Relaxed structures from a DFT study of Ta at the Σ3 (111)[1-10] symmetric tilt grain boundary in bcc Mo

They can include metastable forms and reference structures, such as a clean host or a free molecule. Learned potentials proposed many of the starting structures, and made any amorphous part.

A bicrystal and its third vector (Mo119Ta), relaxed in r2SCAN:
120
Lattice="8.9117 0 0.0066 4.4559 7.7178 -0.0022 0.0206 -0.0197 27.8311" pbc="T T T"
Mo 3.345 1.93 0.008
Mo 7.799 1.931 0.009
Mo 5.572 5.791 0.007
Mo 10.028 5.79 0.005
Mo 1.076 0.788 1.212
Mo 5.533 0.787 1.216
Mo 3.305 4.647 1.216
Mo 7.76 4.646 1.216
Mo 9.99 3.349 1.914
Mo 5.534 3.35 1.915
Mo 7.762 7.208 1.915
Mo 12.218 7.208 1.916
Mo 3.304 2.075 2.859
Mo 7.76 2.075 2.86
Mo 5.532 5.933 2.86
Mo 9.988 5.933 2.86
Mo 1.079 0.781 3.787
Mo 5.534 0.781 3.788
Mo 3.306 4.64 3.789
Mo 7.763 4.64 3.789
Mo 5.531 3.363 4.683
Mo 9.987 3.362 4.68
Mo 7.759 7.222 4.681
Mo 12.215 7.222 4.681
Mo 3.303 2.075 5.579
Mo 7.759 2.075 5.579
Mo 5.531 5.934 5.579
Mo 9.987 5.934 5.583
Mo 1.076 0.787 6.506
Mo 5.531 0.786 6.507
Mo 3.303 4.646 6.507
Mo 7.76 4.646 6.507
Mo 5.531 3.359 7.414
Mo 9.987 3.358 7.411
Mo 7.757 7.219 7.413
Mo 12.216 7.219 7.413
Mo 3.305 2.075 8.337
Mo 7.755 2.075 8.337
Mo 5.531 5.931 8.337
Mo 9.986 5.933 8.339
Mo 1.074 0.789 9.235
Mo 5.529 0.785 9.238
Mo 3.297 4.65 9.238
Mo 7.761 4.651 9.238
Mo 5.532 3.35 10.137
Mo 9.988 3.354 10.123
Mo 7.765 7.207 10.132
Mo 12.212 7.207 10.129
Mo 5.531 5.927 11.05
Mo 3.308 2.075 11.052
Mo 7.75 2.078 11.051
Mo 9.986 5.936 11.082
Mo 1.08 0.775 11.973
Mo 5.535 0.77 12.026
Mo 3.298 4.642 12.019
Mo 7.771 4.641 12.02
Mo 9.984 3.328 12.677
Mo 5.529 3.359 12.698
Mo 7.725 7.232 12.71
Mo 12.248 7.237 12.697
Mo 3.367 1.921 13.922
Mo 7.811 1.919 13.922
Mo 5.585 5.748 13.914
Mo 10.053 5.753 13.967
Mo 5.65 3.029 15.121
Mo 10.11 3.112 15.11
Mo 12.264 6.849 15.111
Mo 7.946 6.853 15.116
Ta 1.198 0.455 15.678
Mo 5.649 0.48 15.844
Mo 7.866 4.321 15.848
Mo 3.429 4.322 15.851
Mo 3.429 1.749 16.78
Mo 7.874 1.747 16.774
Mo 5.65 5.596 16.783
Mo 10.108 5.6 16.824
Mo 5.649 3.036 17.712
Mo 10.103 3.015 17.692
Mo 7.862 6.907 17.701
Mo 12.347 6.909 17.697
Mo 1.196 0.455 18.622
Mo 5.653 0.458 18.609
Mo 3.426 4.313 18.612
Mo 7.878 4.311 18.61
Mo 3.426 1.745 19.502
Mo 7.877 1.745 19.502
Mo 5.652 5.598 19.502
Mo 10.109 5.599 19.499
Mo 5.651 3.031 20.43
Mo 10.107 3.037 20.431
Mo 7.885 6.887 20.43
Mo 12.33 6.887 20.431
Mo 1.196 0.458 21.323
Mo 5.651 0.455 21.331
Mo 3.422 4.319 21.333
Mo 7.881 4.32 21.332
Mo 3.423 1.742 22.26
Mo 7.882 1.743 22.26
Mo 5.653 5.604 22.26
Mo 10.108 5.603 22.265
Mo 5.653 3.029 23.158
Mo 10.108 3.026 23.153
Mo 7.879 6.89 23.154
Mo 12.339 6.89 23.153
Mo 1.194 0.467 24.058
Mo 5.651 0.467 24.055
Mo 3.422 4.325 24.055
Mo 7.879 4.324 24.055
Mo 3.424 1.746 24.981
Mo 7.88 1.745 24.982
Mo 5.651 5.604 24.98
Mo 10.108 5.603 24.976
Mo 5.648 3.041 25.934
Mo 10.104 3.041 25.941
Mo 7.877 6.9 25.934
Mo 12.332 6.9 25.938
Mo 1.196 0.459 26.616
Mo 5.65 0.46 26.621
Mo 3.422 4.32 26.62
Mo 7.879 4.321 26.621
